Relaxed surfaces of ThSnN (P4/nmm)

Miller indices refer to the conventional cell with roughly a = 4.0 Å, c = 8.3 Å. A slab's termination, or an adsorbate's site, needn't be the most stable one. Unless it was free, the lattice is the bulk crystal's, which may come from another functional.

A (001) slab (4 N, 4 Sn and 4 Th atoms), relaxed in r2SCAN+rVV10 with the first 5 atoms held:
12
Lattice="4.08 0 0 0 4.08 0 0 0 29.7306" pbc="T T F"
N 3.06 1.02 12.53
N 1.02 3.06 12.53
Th 3.06 3.06 13.668
Sn 1.02 1.02 16.062
Sn 3.06 3.06 17.25
Sn 1.02 1.02 7.785
Sn 3.06 3.06 8.933
Th 1.02 1.02 11.398
Th 1.02 1.02 19.477
N 3.06 1.02 20.727
N 1.02 3.06 20.727
Th 3.06 3.06 21.761

A (102) slab (10 N, 10 Sn and 10 Th atoms), relaxed in r2SCAN+rVV10:
30
Lattice="4.08 0 0 0 11.6056 0 0 0 28.6755" pbc="T T F"
N 3.06 10.793 7.917
Sn 3.06 2.943 8.547
Th 3.06 8.605 8.545
Sn 1.02 4.986 8.636
Th 1.02 11.591 8.612
N 1.02 9.379 9.26
N 3.06 8.028 10.734
Sn 1.02 2.732 10.995
Th 3.06 5.76 11.428
Th 1.02 8.827 11.592
Sn 3.06 0.35 11.78
N 1.02 6.616 12.226
N 3.06 5.169 13.651
Sn 1.02 11.383 14.044
Th 3.06 2.894 14.205
Th 1.02 5.974 14.47
Sn 3.06 9.09 14.632
N 1.02 3.699 15.024
N 3.06 2.251 16.449
Sn 1.02 8.518 16.895
Th 3.06 0.041 17.083
Th 1.02 3.107 17.247
Sn 3.06 6.136 17.681
N 1.02 0.84 17.942
N 3.06 11.094 19.416
Sn 3.06 3.882 20.039
Th 1.02 0.263 20.131
Sn 1.02 5.924 20.128
Th 3.06 8.882 20.064
N 1.02 9.681 20.758

A (101) slab (8 N, 8 Sn and 8 Th atoms), relaxed in r2SCAN+rVV10:
24
Lattice="4.08 0 0 0 9.206 0 0 0 28.9474" pbc="T T F"
N 3.06 6.839 8.062
Sn 3.06 1.492 8.41
Th 1.02 7.786 8.503
Th 3.06 4.959 9.397
N 1.02 5.962 9.855
Sn 1.02 2.056 10.42
Sn 3.06 9.115 11.282
N 3.06 5.128 11.713
Th 1.02 6.144 12.225
Th 3.06 3.189 13.063
N 1.02 4.252 13.567
Sn 1.02 0.13 13.809
Sn 3.06 7.432 15.138
N 3.06 3.311 15.38
Th 1.02 4.374 15.885
Th 3.06 1.418 16.722
N 1.02 2.434 17.234
Sn 1.02 7.654 17.665
Sn 3.06 5.506 18.528
N 3.06 1.601 19.092
Th 1.02 2.604 19.55
Th 3.06 8.982 20.444
Sn 1.02 6.071 20.538
N 1.02 0.723 20.885

A (103) slab (10 N, 10 Sn and 10 Th atoms), relaxed in r2SCAN+rVV10 with the first 11 atoms held:
30
Lattice="4.08 0 0 0 14.7622 0 0 0 26.5318" pbc="T T F"
Th 1.02 4.404 11.682
N 1.02 2.076 11.879
Sn 1.02 9.789 12.372
Sn 3.06 7.434 12.527
N 3.06 0.385 13.02
Th 3.06 12.819 13.217
Th 1.02 1.021 13.963
N 1.02 13.455 14.16
Sn 1.02 6.406 14.653
Sn 3.06 4.051 14.808
N 3.06 11.764 15.301
Sn 1.02 1.722 7.909
Sn 3.06 14.364 7.89
N 3.06 7.133 8.518
Th 3.06 4.838 8.671
Th 1.02 7.758 9.356
N 1.02 5.472 9.571
Sn 1.02 13.053 10.037
Sn 3.06 10.691 10.252
N 3.06 3.787 10.707
Th 3.06 1.437 10.955
Th 3.06 9.419 15.42
Th 1.02 12.438 16.192
N 1.02 10.065 16.507
Sn 3.06 0.753 16.944
Sn 1.02 2.864 17.102
N 3.06 8.233 17.514
Th 3.06 5.873 17.648
Th 1.02 8.738 18.394
N 1.02 6.507 18.505
